Relaxed structures from a DFT study of interstitial H near the interface of Al2O3 on 4H-SiC(0001)

They can include metastable forms and reference structures, such as a clean host or a free molecule. Learned potentials proposed many of the starting structures, and made any amorphous part.

A periodic cell (Al50C75H5O81Si75, charge -1), relaxed in r2SCAN:
286
Lattice="11.0974 0 0 -0.4268 11.0892 0 0.2194 0.2714 24.2736" pbc="T T T"
C 8.165 0.781 0.118
C 10.315 3.061 0.211
C 7.305 3.732 0.21
C 4.27 4.422 0.17
C 6.473 6.642 0.223
C 0.425 8.193 0.197
C 5.571 9.615 0.172
C 0.045 0.075 0.291
C 5.161 1.502 0.309
C 3.418 7.497 0.268
C 8.663 8.899 0.257
C 2.576 10.46 0.275
C 2.202 2.318 0.368
C 1.28 5.219 0.367
C 9.446 5.965 0.417
Si 6.471 0.251 0.797
Si 8.594 2.505 0.786
Si 5.596 3.255 0.834
Si 4.727 6.174 0.758
Si 6.876 8.387 0.786
Si 0.446 1.824 0.878
Si 7.718 5.435 0.898
Si 1.689 7.001 0.855
Si 3.909 9.193 0.892
Si 0.859 9.882 0.876
Si 8.985 10.668 0.851
Si 3.477 1.056 0.975
Si 2.624 4.039 0.993
Si 10.69 4.725 1.038
Si 9.901 7.686 0.978
C 6.451 0.285 2.717
C 8.583 2.509 2.718
C 5.586 3.257 2.741
C 4.718 6.213 2.697
C 6.887 8.428 2.707
C 9.004 10.657 2.749
C 3.455 1.047 2.818
C 0.473 1.792 2.772
C 2.6 4.013 2.838
C 7.715 5.46 2.782
C 1.73 6.956 2.763
C 9.863 7.696 2.832
C 3.871 9.193 2.766
C 0.895 9.914 2.768
C 10.698 4.729 2.87
Si 1.738 0.548 3.413
Si 9.85 1.292 3.389
Si 6.874 2.017 3.36
Si 3.895 2.778 3.428
Si 8.978 4.223 3.426
Si 6 4.984 3.38
Si 3.027 5.749 3.404
Si 0.039 6.467 3.45
Si 8.141 7.194 3.399
Si 5.165 7.937 3.351
Si 2.166 8.681 3.402
Si 10.28 9.431 3.413
Si 7.297 10.152 3.372
Si 4.325 10.9 3.406
Si 0.891 3.501 3.452
C 1.738 0.551 5.3
C 9.846 1.294 5.287
C 6.86 2.022 5.268
C 3.881 2.772 5.308
C 0.889 3.504 5.324
C 8.983 4.236 5.311
C 5.998 4.987 5.277
C 3.021 5.738 5.293
C 0.03 6.464 5.323
C 8.135 7.203 5.288
C 5.153 7.943 5.26
C 2.163 8.682 5.292
C 10.275 9.434 5.3
C 7.287 10.156 5.272
C 4.304 10.901 5.291
Si 6.436 0.298 5.913
Si 3.449 1.044 5.926
Si 0.455 1.778 5.932
Si 8.556 2.513 5.927
Si 5.591 3.262 5.919
Si 2.598 4.009 5.929
Si 10.695 4.735 5.939
Si 7.705 5.48 5.918
Si 4.729 6.223 5.912
Si 1.737 6.959 5.931
Si 9.842 7.705 5.923
Si 6.855 8.435 5.91
Si 3.871 9.175 5.915
Si 0.887 9.915 5.93
Si 8.987 10.66 5.919
C 6.419 0.293 7.796
C 3.443 1.052 7.805
C 0.453 1.779 7.808
C 8.546 2.514 7.814
C 5.591 3.266 7.804
C 2.593 4.01 7.804
C 10.69 4.736 7.816
C 7.711 5.489 7.796
C 4.726 6.223 7.794
C 1.726 6.952 7.805
C 9.838 7.712 7.798
C 6.848 8.436 7.793
C 3.855 9.177 7.805
C 0.885 9.912 7.811
C 8.978 10.664 7.804
Si 5.155 1.537 8.441
Si 2.164 2.287 8.439
Si 10.256 3.003 8.438
Si 4.305 4.496 8.434
Si 1.304 5.228 8.447
Si 9.414 5.991 8.44
Si 6.433 6.712 8.446
Si 3.432 7.442 8.428
Si 0.449 8.184 8.447
Si 8.55 8.937 8.438
Si 5.564 9.655 8.443
Si 10.696 11.138 8.436
Si 8.106 0.788 8.456
Si 7.293 3.781 8.454
Si 2.583 10.43 8.463
C 5.16 1.551 10.315
C 2.159 2.308 10.322
C 10.236 2.993 10.318
C 4.307 4.489 10.322
C 1.295 5.215 10.341
C 9.428 6.014 10.308
C 6.435 6.711 10.33
C 3.41 7.425 10.302
C 0.452 8.178 10.336
C 8.538 8.949 10.316
C 5.533 9.63 10.331
C 10.694 11.13 10.315
C 8.066 0.779 10.361
C 7.308 3.811 10.36
C 2.578 10.458 10.374
Si 0.454 1.778 10.893
Si 8.519 2.51 10.917
Si 5.615 3.274 10.915
Si 2.595 4.021 10.946
Si 10.663 4.739 10.93
Si 4.727 6.224 10.929
Si 3.81 9.143 10.904
Si 8.965 10.67 10.92
Si 6.332 0.244 11.007
Si 3.456 1.135 11.015
Si 7.757 5.56 11.033
Si 1.714 6.923 10.958
Si 9.829 7.736 10.959
Si 6.833 8.43 10.985
Si 0.876 9.899 10.958
H 0.486 1.732 12.368
H 4.698 6.221 12.417
O 10.573 4.712 12.515
O 3.645 9.063 12.539
O 3.533 1.447 12.609
O 8.424 2.471 12.578
O 5.664 3.252 12.574
O 2.753 4.1 12.61
O 1.784 6.875 12.614
O 9.712 7.926 12.609
O 6.858 8.342 12.596
O 0.837 9.689 12.597
O 9.063 10.767 12.552
O 5.628 11.176 12.621
O 7.96 5.775 12.655
Al 4.059 2.944 13.534
Al 8.087 7.487 13.552
Al 9.593 1.09 13.746
Al 9.415 4.166 13.701
Al 2.001 8.465 13.677
Al 10.189 9.462 13.691
Al 4.564 10.154 13.653
Al 6.919 2.513 13.835
Al 2.525 5.428 13.926
O 10.356 2.666 14.14
O 10.525 11.158 14.393
O 8.005 1.116 14.625
O 7.804 3.871 14.609
O 8.69 8.971 14.613
O 2.731 10.134 14.562
O 5.278 2.222 14.701
O 3.923 4.448 14.697
O 2.807 7.052 14.74
H 4.698 8.764 14.656
O 0.453 8.725 14.767
Al 1.159 11.095 14.852
O 2.05 1.709 14.962
O 1.255 4.557 14.979
Al 0.723 2.817 15.091
O 9.793 5.325 15.057
O 7.623 6.886 15.245
O 5.18 10.831 15.318
Al 7.968 5.218 15.751
Al 7.226 0.246 15.887
Al 0.161 5.52 16.004
Al 3.9 9.566 16.027
Al 4.84 1.316 16.162
Al 8.164 8.432 16.224
Al 4.466 4.365 16.368
Al 2.864 7.15 16.501
O 10.935 2.386 16.648
Al 0.403 8.625 16.59
O 0.605 10.666 16.599
O 0.99 6.896 16.691
O 6.26 4.453 16.769
O 2.335 8.884 16.819
O 7.419 10.069 16.93
O 6.464 1.468 16.979
O 4.517 7.951 16.952
O 3.49 11.117 17.046
O 4.106 2.746 17.086
O 3.269 5.498 17.249
O 9.72 8.471 17.153
O 8.919 5.097 17.324
Al 0.254 0.927 17.541
O 0.37 4.694 17.649
Al 6.867 3.032 17.716
O 7.314 7.474 17.737
Al 10.061 3.58 17.776
Al 1.966 10.439 17.822
O 8.542 2.679 18.142
Al 5.652 7.77 18.262
O 1.85 1.101 18.371
Al 1.918 5.154 18.402
Al 8.667 6.504 18.365
Al 3.319 2.086 18.501
O 0.599 9.067 18.616
O 9.675 11.236 18.551
Al 7.148 10.327 18.714
O 5.582 9.488 18.921
Al 9.924 9.079 18.971
O 2.429 3.537 19.18
O 10.654 2.627 19.258
O 2.703 10 19.35
Al 9.174 1.484 19.412
O 6.173 3.481 19.382
O 9.846 7.25 19.432
O 4.62 1.19 19.48
O 7.398 0.82 19.591
O 5.387 6.458 19.559
O 8.218 9.306 19.625
O 1.719 6.423 19.679
Al 4.317 10.477 19.651
O 8.155 5.521 19.768
Al 1.806 8.414 19.812
Al 6.498 5.124 19.965
Al 1.066 2.815 20.082
Al 5.943 2.043 20.443
O 3.405 8.127 20.594
Al 9.451 6.285 20.923
O 1.541 1.349 21.038
O 10.229 9.697 20.97
Al 4.435 6.89 21.08
O 9.637 1.164 21.213
O 0.722 4.156 21.177
Al 1.521 5.802 21.414
Al 8.534 9.186 21.413
O 4.521 10.332 21.429
Al 11.175 0.266 21.486
O 1.385 9.068 21.509
O 4.446 2.55 21.613
O 3.436 5.465 21.609
O 11.037 6.833 21.735
O 8.3 7.393 21.719
O 7.22 2.342 21.798
O 6.473 5.149 21.799
O 5.742 7.884 21.866
O 9.273 4.677 22.01
Al 3.04 9.327 22.02
O 7.282 10.358 21.972
Al 3.011 1.431 22.11
Al 8.27 0.942 22.375
Al 7.677 3.953 22.521
Al 0.004 8.524 22.51
Al 5.761 9.605 22.478
Al 3.944 4.052 22.612
Al 6.899 6.788 22.573
Al 10.868 4.172 22.712
O 2.76 10.951 23.027
O 0.394 0.352 23.143
O 3.518 8.03 23.112
O 9.367 9.149 23.121
O 2.607 2.803 23.167
O 1.236 5.239 23.212
H 5.357 1.766 23.489
H 9.719 6.28 23.604

A periodic cell (Al50C75H5O81Si75, charge -1), relaxed in r2SCAN:
286
Lattice="11.0974 0 0 -0.4268 11.0892 0 0.2194 0.2714 24.2736" pbc="T T T"
C 8.169 0.787 0.123
C 10.319 3.073 0.23
C 7.308 3.738 0.216
C 4.275 4.431 0.176
C 6.477 6.649 0.225
C 0.428 8.202 0.201
C 5.573 9.621 0.176
C 0.049 0.085 0.297
C 5.166 1.515 0.316
C 3.425 7.509 0.293
C 8.664 8.905 0.267
C 2.583 10.469 0.28
C 2.205 2.329 0.375
C 1.286 5.231 0.378
C 9.451 5.976 0.424
Si 6.474 0.26 0.8
Si 8.598 2.514 0.794
Si 5.601 3.268 0.845
Si 4.732 6.185 0.769
Si 6.879 8.397 0.792
Si 0.45 1.836 0.887
Si 7.723 5.446 0.903
Si 1.694 7.015 0.866
Si 3.914 9.207 0.906
Si 0.865 9.892 0.878
Si 8.991 10.677 0.856
Si 3.482 1.069 0.98
Si 2.63 4.052 0.998
Si 9.906 7.697 0.986
Si 10.696 4.74 1.051
C 6.457 0.308 2.721
C 8.589 2.532 2.726
C 4.726 6.235 2.708
C 6.893 8.448 2.712
C 3.462 1.071 2.823
C 0.481 1.817 2.779
C 5.592 3.281 2.75
C 2.608 4.037 2.844
C 7.722 5.482 2.788
C 1.739 6.979 2.774
C 9.871 7.717 2.84
C 3.88 9.217 2.779
C 0.904 9.936 2.771
C 9.012 10.679 2.753
C 10.707 4.754 2.881
Si 1.745 0.572 3.414
Si 9.857 1.317 3.393
Si 6.88 2.042 3.365
Si 3.901 2.805 3.435
Si 8.986 4.25 3.433
Si 6.008 5.01 3.39
Si 3.035 5.774 3.416
Si 8.148 7.218 3.406
Si 5.173 7.961 3.361
Si 2.176 8.706 3.411
Si 10.288 9.454 3.414
Si 7.303 10.175 3.374
Si 4.332 10.926 3.412
Si 0.9 3.528 3.459
Si 0.05 6.493 3.462
C 1.746 0.587 5.298
C 9.855 1.331 5.289
C 6.868 2.06 5.273
C 3.887 2.81 5.316
C 0.9 3.543 5.331
C 8.996 4.276 5.318
C 6.008 5.026 5.286
C 3.032 5.773 5.308
C 0.046 6.502 5.335
C 8.144 7.239 5.297
C 5.163 7.977 5.27
C 2.176 8.717 5.302
C 10.285 9.467 5.297
C 7.294 10.19 5.271
C 4.313 10.938 5.295
Si 6.446 0.336 5.912
Si 3.455 1.081 5.925
Si 0.466 1.818 5.93
Si 8.567 2.555 5.926
Si 5.598 3.303 5.921
Si 2.607 4.048 5.944
Si 10.71 4.776 5.95
Si 7.716 5.518 5.928
Si 4.739 6.261 5.928
Si 9.853 7.741 5.929
Si 6.864 8.473 5.919
Si 3.886 9.213 5.923
Si 0.895 9.952 5.925
Si 8.996 10.694 5.912
Si 1.752 6.998 5.951
C 6.433 0.345 7.792
C 3.449 1.095 7.802
C 0.466 1.831 7.803
C 8.558 2.569 7.81
C 5.595 3.32 7.806
C 2.602 4.059 7.828
C 10.711 4.788 7.829
C 7.723 5.535 7.807
C 4.737 6.271 7.815
C 1.749 7.006 7.832
C 9.851 7.754 7.8
C 6.857 8.485 7.805
C 3.879 9.23 7.812
C 0.892 9.961 7.798
C 8.988 10.706 7.788
Si 11.129 0.103 8.416
Si 8.128 0.84 8.433
Si 5.163 1.591 8.42
Si 2.174 2.332 8.443
Si 10.271 3.056 8.435
Si 9.429 6.035 8.449
Si 0.459 8.243 8.449
Si 8.564 8.982 8.437
Si 2.589 10.464 8.449
Si 7.295 3.827 8.458
Si 4.312 4.548 8.455
Si 1.319 5.286 8.483
Si 6.447 6.76 8.462
Si 3.46 7.509 8.457
Si 5.586 9.716 8.465
C 8.104 0.844 10.321
C 5.158 1.609 10.284
C 2.172 2.35 10.343
C 10.254 3.056 10.309
C 9.443 6.054 10.318
C 6.452 6.763 10.344
C 3.459 7.525 10.339
C 0.461 8.258 10.326
C 8.559 8.995 10.31
C 2.575 10.488 10.344
C 10.69 11.201 10.276
C 7.296 3.853 10.368
C 4.307 4.55 10.357
C 1.318 5.296 10.402
C 5.578 9.724 10.373
Si 3.461 1.123 10.924
Si 0.448 1.824 10.894
Si 8.538 2.564 10.889
Si 5.597 3.319 10.941
Si 9.854 7.78 10.944
Si 8.982 10.718 10.898
Si 6.397 0.367 10.975
Si 2.601 4.067 10.968
Si 10.676 4.787 10.963
Si 7.768 5.595 11.035
Si 4.745 6.293 10.96
Si 1.748 7.055 10.975
Si 6.867 8.482 11.01
Si 3.859 9.253 10.964
Si 0.852 9.987 10.967
H 0.477 1.771 12.367
H 4.725 6.274 12.447
O 8.401 2.51 12.541
O 10.55 4.664 12.545
O 9.05 10.776 12.527
O 6.208 0.476 12.614
O 3.604 1.214 12.584
O 5.572 3.204 12.611
O 1.853 7.152 12.584
O 9.764 7.909 12.593
O 6.935 8.334 12.607
O 3.77 9.393 12.603
O 0.717 9.951 12.587
O 2.746 3.994 12.656
O 7.975 5.739 12.665
Al 4.244 10.966 13.544
Al 3.984 2.79 13.554
Al 8.133 7.439 13.556
Al 10.26 9.421 13.649
Al 6.883 2.286 13.699
Al 9.31 4.057 13.654
Al 9.555 0.983 13.791
Al 2.337 8.352 13.839
O 10.257 2.576 14.149
Al 2.518 5.076 14.126
O 10.418 11.08 14.503
O 7.959 1.006 14.602
O 5.086 1.772 14.585
O 7.68 3.738 14.585
O 8.787 8.859 14.615
O 2.77 10.426 14.608
H 3.874 8.419 14.709
O 0.643 8.792 14.723
O 1.955 1.66 14.833
O 3.914 4.153 14.807
O 2.727 6.663 14.79
Al 1.088 11.009 14.785
O 9.726 5.192 15.045
Al 0.605 2.685 15.107
O 1.167 4.385 15.061
O 7.619 6.81 15.241
O 5.218 10.483 15.187
Al 7.924 5.108 15.711
Al 6.743 11.152 15.808
Al 3.849 9.491 15.934
Al 0.084 5.434 16.017
Al 4.776 1.195 16.236
Al 8.191 8.348 16.216
Al 4.428 4.262 16.482
Al 2.867 7.044 16.506
Al 0.423 8.577 16.549
O 0.625 10.593 16.598
O 10.905 2.286 16.687
O 0.931 6.827 16.657
O 6.21 4.33 16.792
O 2.327 8.789 16.79
O 6.433 1.342 16.897
O 4.512 7.807 16.946
O 7.425 9.973 16.914
O 4.081 2.622 17.138
O 9.746 8.432 17.132
O 3.567 10.958 17.099
O 8.867 4.994 17.312
O 3.224 5.388 17.295
Al 0.258 0.817 17.542
Al 6.845 2.896 17.7
O 0.306 4.636 17.678
O 7.329 7.398 17.737
Al 10.019 3.493 17.792
Al 1.98 10.343 17.818
O 8.515 2.562 18.122
Al 5.657 7.688 18.24
O 1.86 1.003 18.364
Al 1.854 5.088 18.427
Al 8.649 6.396 18.364
Al 3.277 2.022 18.578
O 0.605 9.008 18.628
O 9.682 11.164 18.569
Al 7.146 10.243 18.695
Al 9.926 9.001 18.944
O 5.587 9.399 18.913
O 2.374 3.472 19.205
O 10.602 2.59 19.3
O 2.718 9.91 19.348
Al 9.158 1.399 19.416
O 6.167 3.397 19.376
O 9.834 7.174 19.407
O 4.601 1.13 19.506
O 7.374 0.74 19.575
O 5.391 6.383 19.552
O 8.228 9.249 19.622
Al 4.327 10.411 19.625
O 1.696 6.371 19.682
O 8.155 5.439 19.782
Al 1.795 8.365 19.832
Al 6.495 5.043 19.963
Al 1.007 2.791 20.128
Al 5.93 1.983 20.461
O 3.371 8.047 20.637
Al 9.451 6.246 20.922
O 1.531 1.32 21.039
O 10.229 9.64 20.993
Al 4.449 6.834 21.062
O 9.624 1.089 21.216
O 0.705 4.142 21.206
Al 1.526 5.781 21.426
Al 8.527 9.15 21.413
O 4.522 10.275 21.41
O 1.384 9.071 21.521
Al 10.747 11.302 21.494
O 4.443 2.521 21.619
O 3.437 5.426 21.61
O 11.037 6.819 21.731
O 8.302 7.356 21.718
O 7.22 2.301 21.8
O 6.463 5.103 21.802
O 5.739 7.838 21.858
O 9.268 4.658 22.028
Al 3.042 9.302 22.023
O 7.272 10.316 21.977
Al 2.997 1.416 22.12
Al 8.266 0.9 22.386
Al 7.676 3.92 22.527
Al -0.003 8.511 22.508
Al 5.748 9.561 22.482
Al 3.956 4.031 22.621
Al 6.899 6.752 22.573
Al 10.862 4.182 22.741
O 2.78 10.944 23.03
O 0.404 0.371 23.148
O 3.542 8.047 23.142
O 9.358 9.135 23.132
O 2.609 2.8 23.172
O 1.236 5.248 23.225
H 5.361 1.779 23.496
H 9.724 6.292 23.61

A periodic cell (Al50C75H5O81Si75, charge +1), relaxed in r2SCAN:
286
Lattice="11.0974 0 0 -0.4268 11.0892 0 0.2194 0.2714 24.2736" pbc="T T T"
C 8.162 0.781 0.127
C 10.309 3.063 0.225
C 7.298 3.73 0.219
C 4.266 4.422 0.18
C 6.47 6.64 0.229
C 0.424 8.189 0.214
C 5.571 9.612 0.183
C 0.042 0.073 0.298
C 5.159 1.499 0.319
C 3.413 7.494 0.279
C 8.664 8.897 0.26
C 2.572 10.459 0.294
C 2.197 2.319 0.383
C 1.275 5.218 0.379
C 9.444 5.962 0.431
Si 6.47 0.249 0.809
Si 8.59 2.504 0.797
Si 5.592 3.253 0.846
Si 4.725 6.172 0.769
Si 6.877 8.384 0.794
Si 0.442 1.823 0.887
Si 7.715 5.432 0.908
Si 1.689 6.996 0.873
Si 3.909 9.188 0.904
Si 0.857 9.879 0.892
Si 8.985 10.665 0.859
Si 3.476 1.055 0.988
Si 2.622 4.038 1.006
Si 9.899 7.681 0.993
Si 10.689 4.722 1.057
C 6.456 0.279 2.731
C 8.586 2.503 2.732
C 4.722 6.207 2.712
C 6.894 8.421 2.718
C 3.459 1.04 2.833
C 0.478 1.785 2.784
C 5.589 3.251 2.755
C 7.719 5.453 2.795
C 1.737 6.949 2.782
C 9.867 7.688 2.848
C 3.877 9.185 2.78
C 0.9 9.906 2.784
C 9.009 10.649 2.76
C 2.604 4.008 2.853
C 10.704 4.723 2.889
Si 1.743 0.54 3.423
Si 9.856 1.284 3.398
Si 6.879 2.01 3.37
Si 3.9 2.771 3.439
Si 8.983 4.216 3.438
Si 6.005 4.978 3.393
Si 3.034 5.741 3.421
Si 8.146 7.186 3.412
Si 5.173 7.929 3.363
Si 2.174 8.673 3.417
Si 10.286 9.422 3.423
Si 7.303 10.144 3.382
Si 4.331 10.892 3.417
Si 0.897 3.493 3.465
Si 0.047 6.46 3.466
C 1.75 0.536 5.315
C 9.86 1.282 5.302
C 6.872 2.011 5.283
C 3.891 2.759 5.324
C 0.902 3.491 5.343
C 8.996 4.227 5.327
C 6.009 4.978 5.296
C 3.035 5.724 5.317
C 0.048 6.454 5.344
C 8.147 7.192 5.308
C 5.168 7.93 5.279
C 2.18 8.669 5.313
C 10.289 9.42 5.314
C 7.3 10.143 5.287
C 4.317 10.887 5.308
Si 6.45 0.285 5.921
Si 3.46 1.029 5.932
Si 0.471 1.764 5.942
Si 8.571 2.502 5.931
Si 5.602 3.251 5.925
Si 2.612 3.994 5.944
Si 7.718 5.467 5.931
Si 4.742 6.212 5.931
Si 9.857 7.691 5.933
Si 6.869 8.423 5.925
Si 3.891 9.16 5.929
Si 0.901 9.899 5.938
Si 9.003 10.645 5.925
Si 10.71 4.723 5.951
Si 1.756 6.946 5.952
C 6.442 0.28 7.814
C 3.46 1.028 7.82
C 0.477 1.761 7.83
C 8.569 2.501 7.824
C 5.605 3.252 7.816
C 2.613 3.987 7.834
C 10.713 4.721 7.837
C 7.728 5.471 7.82
C 4.744 6.21 7.828
C 1.756 6.935 7.84
C 9.859 7.691 7.815
C 6.868 8.422 7.822
C 3.887 9.16 7.831
C 0.905 9.888 7.828
C 9.002 10.643 7.816
Si 8.137 0.774 8.447
Si 5.172 1.524 8.435
Si 10.28 2.987 8.444
Si 9.436 5.971 8.449
Si 8.575 8.916 8.447
Si 10.719 11.118 8.44
Si 2.189 2.261 8.455
Si 7.306 3.755 8.455
Si 4.323 4.481 8.45
Si 1.327 5.208 8.468
Si 6.453 6.697 8.465
Si 3.461 7.435 8.466
Si 0.468 8.158 8.457
Si 5.593 9.647 8.472
Si 2.608 10.397 8.459
C 5.172 1.533 10.312
C 10.27 2.973 10.329
C 9.45 5.984 10.328
C 8.574 8.921 10.337
C 10.724 11.102 10.33
C 8.118 0.766 10.352
C 2.196 2.266 10.371
C 7.315 3.767 10.375
C 4.325 4.473 10.352
C 1.326 5.19 10.378
C 6.462 6.691 10.365
C 3.452 7.429 10.37
C 0.475 8.141 10.359
C 5.585 9.637 10.394
C 2.607 10.406 10.372
Si 0.474 1.749 10.911
Si 8.557 2.486 10.908
Si 5.612 3.248 10.939
Si 0.904 9.863 10.94
Si 8.997 10.643 10.912
Si 6.403 0.284 10.992
Si 3.483 1.05 10.971
Si 2.621 3.989 10.965
Si 10.69 4.711 10.952
Si 7.774 5.499 10.999
Si 4.755 6.202 10.963
Si 1.75 6.901 10.981
Si 9.853 7.702 10.973
Si 6.878 8.411 11.014
Si 3.872 9.148 10.978
H 0.494 1.702 12.387
O 10.573 4.67 12.537
H 4.726 6.181 12.457
O 6.194 0.337 12.631
O 8.454 2.429 12.581
O 5.606 3.181 12.614
O 2.769 4.011 12.649
O 7.976 5.624 12.648
O 1.835 6.86 12.649
O 6.974 8.285 12.637
O 3.747 9.245 12.636
O 0.863 9.642 12.591
O 9.08 10.71 12.563
O 3.63 1.139 12.651
O 9.723 7.875 12.662
Al 8.13 7.24 13.46
Al 4.249 10.831 13.489
Al 3.992 2.897 13.591
Al 10.301 9.477 13.619
Al 9.368 4.081 13.671
Al 2.013 8.478 13.696
Al 9.599 1.066 13.755
Al 6.903 2.356 13.758
Al 2.56 5.445 13.934
H 7.938 9.529 14.014
O 10.356 2.63 14.149
O 10.571 11.157 14.355
O 7.982 1.008 14.619
O 7.745 3.769 14.606
O 8.611 9.153 14.612
O 2.697 10.172 14.603
O 5.139 1.941 14.652
O 3.942 4.415 14.742
O 2.88 7.111 14.744
O 0.426 8.706 14.776
O 2.103 1.786 14.886
Al 1.155 11.172 14.91
O 1.268 4.603 14.97
O 9.766 5.232 15.044
Al 0.729 2.863 15.072
O 5.172 10.44 15.13
O 7.736 6.885 15.201
Al 7.964 5.147 15.736
Al 6.655 11.235 15.821
Al 0.132 5.529 15.992
Al 3.829 9.634 16.072
Al 4.719 1.439 16.276
Al 8.093 8.418 16.273
Al 4.443 4.442 16.432
Al 2.833 7.19 16.505
O 10.969 2.415 16.627
Al 0.369 8.642 16.611
O 0.592 10.739 16.61
O 0.972 6.916 16.658
O 6.245 4.431 16.758
O 4.526 8.022 16.836
O 2.305 8.918 16.839
O 6.387 1.43 16.909
O 7.329 10.035 16.915
O 3.472 11.151 17.008
O 9.68 8.508 17.099
O 4.053 2.829 17.166
O 8.893 5.093 17.315
O 3.251 5.566 17.281
Al 0.235 0.995 17.606
O 0.343 4.723 17.642
Al 6.85 2.993 17.713
O 7.265 7.447 17.692
Al 10.045 3.585 17.753
Al 1.921 10.479 17.851
O 8.532 2.655 18.101
Al 5.602 7.79 18.233
O 1.863 1.133 18.383
Al 1.872 5.197 18.427
Al 8.622 6.488 18.37
O 9.647 11.221 18.538
Al 3.285 2.157 18.613
O 0.563 9.087 18.595
Al 7.093 10.328 18.709
O 5.521 9.495 18.902
Al 9.884 9.123 18.983
O 10.663 2.582 19.199
O 2.374 3.59 19.224
O 2.675 10.018 19.347
Al 9.142 1.466 19.406
O 6.147 3.478 19.365
O 9.805 7.266 19.405
O 4.6 1.198 19.479
O 5.345 6.478 19.533
O 7.365 0.83 19.551
O 8.16 9.297 19.605
O 1.676 6.461 19.689
Al 4.285 10.478 19.694
O 8.116 5.52 19.764
Al 1.761 8.438 19.833
Al 6.455 5.133 19.966
Al 1.012 2.848 20.126
Al 5.909 2.062 20.468
O 3.369 8.153 20.603
Al 9.425 6.301 20.922
O 10.184 9.725 20.92
O 1.514 1.373 21.045
Al 4.402 6.913 21.091
O 9.615 1.183 21.201
O 0.65 4.192 21.182
Al 1.491 5.821 21.436
Al 8.508 9.191 21.408
Al 11.149 0.269 21.492
O 1.345 9.104 21.52
O 4.499 10.341 21.452
O 4.412 2.563 21.605
O 3.405 5.477 21.606
O 11.01 6.855 21.732
O 8.268 7.404 21.707
O 7.198 2.346 21.794
O 6.434 5.154 21.794
O 5.72 7.894 21.865
O 9.235 4.7 22.015
O 7.264 10.372 21.963
Al 2.977 1.442 22.138
Al 3.007 9.337 22.055
Al 8.258 0.953 22.388
Al 7.648 3.963 22.529
Al -0.008 8.518 22.548
Al 5.75 9.613 22.494
Al 3.926 4.07 22.623
Al 6.876 6.795 22.577
Al 10.826 4.204 22.74
O 2.738 10.959 23.043
O 0.374 0.345 23.146
O 3.496 8.023 23.119
O 9.365 9.146 23.112
O 2.591 2.821 23.18
O 1.211 5.258 23.221
H 5.354 1.762 23.498
H 9.713 6.282 23.617
